Relaxed surfaces of K2SiPF12NC23 (P1)

Miller indices refer to the conventional cell with roughly a = 7.3 Å, b = 7.7 Å, c = 8.8 Å, alpha = 90.0°, beta = 74.1°, gamma = 90.0°. A slab's termination, or an adsorbate's site, needn't be the most stable one. Unless it was free, the lattice is the bulk crystal's, which may come from another functional.

A (010) slab (46 C, 24 F, 4 K, 2 N, 2 P and 2 Si atoms), relaxed in r2SCAN+rVV10 with the first 36 atoms held:
80
Lattice="7.3046 0 0 -2.3957 8.4356 0 0 0 28.1494" pbc="T T F"
C 1.265 0.81 12.73
N 3.689 0.815 12.733
C 6.115 0.813 12.736
C 0.04 1.52 12.72
C 2.49 1.506 12.719
C 4.894 1.51 12.72
C 0.046 2.923 12.722
C 2.491 2.913 12.727
C 4.908 2.915 12.722
C 1.269 3.619 12.74
C 3.702 3.629 12.744
C 6.134 3.621 12.738
C -1.16 5.031 12.784
C 1.274 5.032 12.781
C 3.708 5.037 12.784
C 0.063 5.741 12.8
C 2.487 5.745 12.796
C 4.932 5.734 12.799
C 4.938 7.142 12.793
C 0.071 7.154 12.8
C 2.496 7.16 12.798
C -1.147 7.844 12.777
C 3.721 7.847 12.779
C 1.285 7.865 12.783
F 2.436 0.461 15.349
F 4.814 0.937 15.421
F 5.004 4.022 15.513
F -0.001 4.164 15.482
F -1.295 6.027 15.881
F 1.638 7.222 16.121
K 0.003 0.435 16.543
Si 3.653 0.402 16.541
P -1.177 4.561 16.538
K 2.472 4.628 16.525
F 3.272 2.02 16.968
F 6.249 3.091 17.197
F 5.732 4.033 7.671
F 0.592 4.71 7.942
F 2.32 1.138 8.245
K 3.122 3.653 8.194
F 4.704 1.446 8.26
F 1.438 7.649 8.344
F -1.159 6.105 8.525
K 7.145 0.385 8.673
P -0.701 4.612 8.896
Si 3.611 0.582 9.226
F -0.267 3.089 9.31
F 5.295 4.473 9.876
F 0.167 5.161 10.14
F 3.419 2.021 10.183
F 4.918 0.138 10.266
F 0.087 8.276 10.255
F 4.955 4.95 17.61
F -0.053 5.097 17.578
F 4.871 0.351 17.747
F 0.097 8.312 17.678
C 2.483 1.715 20.242
C 2.487 3.121 20.25
C 1.26 1.017 20.262
N 3.686 1.022 20.261
C 6.112 1.019 20.268
C 0.036 1.727 20.258
C 4.893 1.717 20.25
C 0.043 3.129 20.266
C 4.905 3.124 20.264
C 1.265 3.826 20.27
C 3.697 3.838 20.27
C 6.131 3.828 20.291
C -1.164 5.239 20.33
C 1.272 5.239 20.302
C 3.704 5.244 20.305
C 0.06 5.947 20.33
C 4.927 5.94 20.328
C 2.484 5.951 20.303
C 4.934 7.349 20.315
C 0.067 7.359 20.317
C 2.493 7.364 20.301
C -1.152 8.05 20.302
C 1.282 8.069 20.287
C 3.718 8.053 20.295

A (010) slab (46 C, 24 F, 4 K, 2 N, 2 P and 2 Si atoms), relaxed in r2SCAN+rVV10 with the first 36 atoms held:
80
Lattice="7.3046 0 0 -2.3957 8.4356 0 0 0 28.1398" pbc="T T F"
F -1.299 5.798 10.942
F 1.635 6.993 11.182
K 0 0.206 11.604
Si 3.649 0.173 11.603
P -1.18 4.332 11.6
K 2.468 4.398 11.586
F 3.269 1.791 12.029
F 6.245 2.862 12.258
F -0.054 4.869 12.625
F 4.951 4.722 12.659
F 0.089 8.079 12.718
F 4.869 0.121 12.791
C 2.49 1.506 15.349
C 1.265 0.81 15.36
N 3.689 0.815 15.363
C 6.115 0.813 15.366
C 0.04 1.52 15.35
C 4.894 1.51 15.35
C 0.046 2.923 15.353
C 2.491 2.913 15.357
C 4.908 2.915 15.352
C 1.269 3.619 15.37
C 3.702 3.629 15.374
C 6.134 3.621 15.368
C -1.16 5.031 15.414
C 1.274 5.032 15.411
C 3.708 5.037 15.415
C 0.063 5.741 15.431
C 2.487 5.745 15.426
C 4.932 5.734 15.429
C 4.938 7.142 15.423
C 0.071 7.154 15.43
C 2.496 7.16 15.428
C -1.147 7.844 15.407
C 3.721 7.847 15.409
C 1.285 7.865 15.413
C 1.261 0.591 7.845
N 3.687 0.596 7.849
C 6.113 0.592 7.846
C 0.038 1.3 7.836
C 2.485 1.289 7.85
C 4.893 1.291 7.843
C 0.044 2.702 7.831
C 4.906 2.697 7.832
C 6.132 3.4 7.827
C 2.488 2.694 7.853
C 1.266 3.398 7.851
C 3.699 3.41 7.855
C -1.163 4.811 7.851
C 1.273 4.811 7.874
C 3.705 4.817 7.874
C 0.061 5.52 7.872
C 2.484 5.524 7.891
C 4.928 5.514 7.871
C 0.067 6.933 7.883
C 2.494 6.938 7.895
C 4.935 6.922 7.876
C -1.151 7.625 7.868
C 1.283 7.644 7.889
C 3.719 7.627 7.877
F 2.435 0.229 10.393
F 4.807 0.704 10.462
F -0.005 3.936 10.53
F 5.001 3.795 10.561
F 2.437 0.36 17.803
F 4.812 0.907 17.82
F 0.038 4.26 18.032
F 5.034 4.077 18.078
F -1.291 6.082 18.469
F 1.706 7.161 18.469
Si 3.701 0.319 18.997
P -1.14 4.611 19.127
F 3.269 1.928 19.377
K 0.157 0.407 19.503
K 2.492 4.564 19.459
F 6.314 3.125 19.716
F 4.946 0.282 20.114
F -0.021 5.145 20.14
F 0.197 8.171 20.1
F 5.002 4.959 20.191
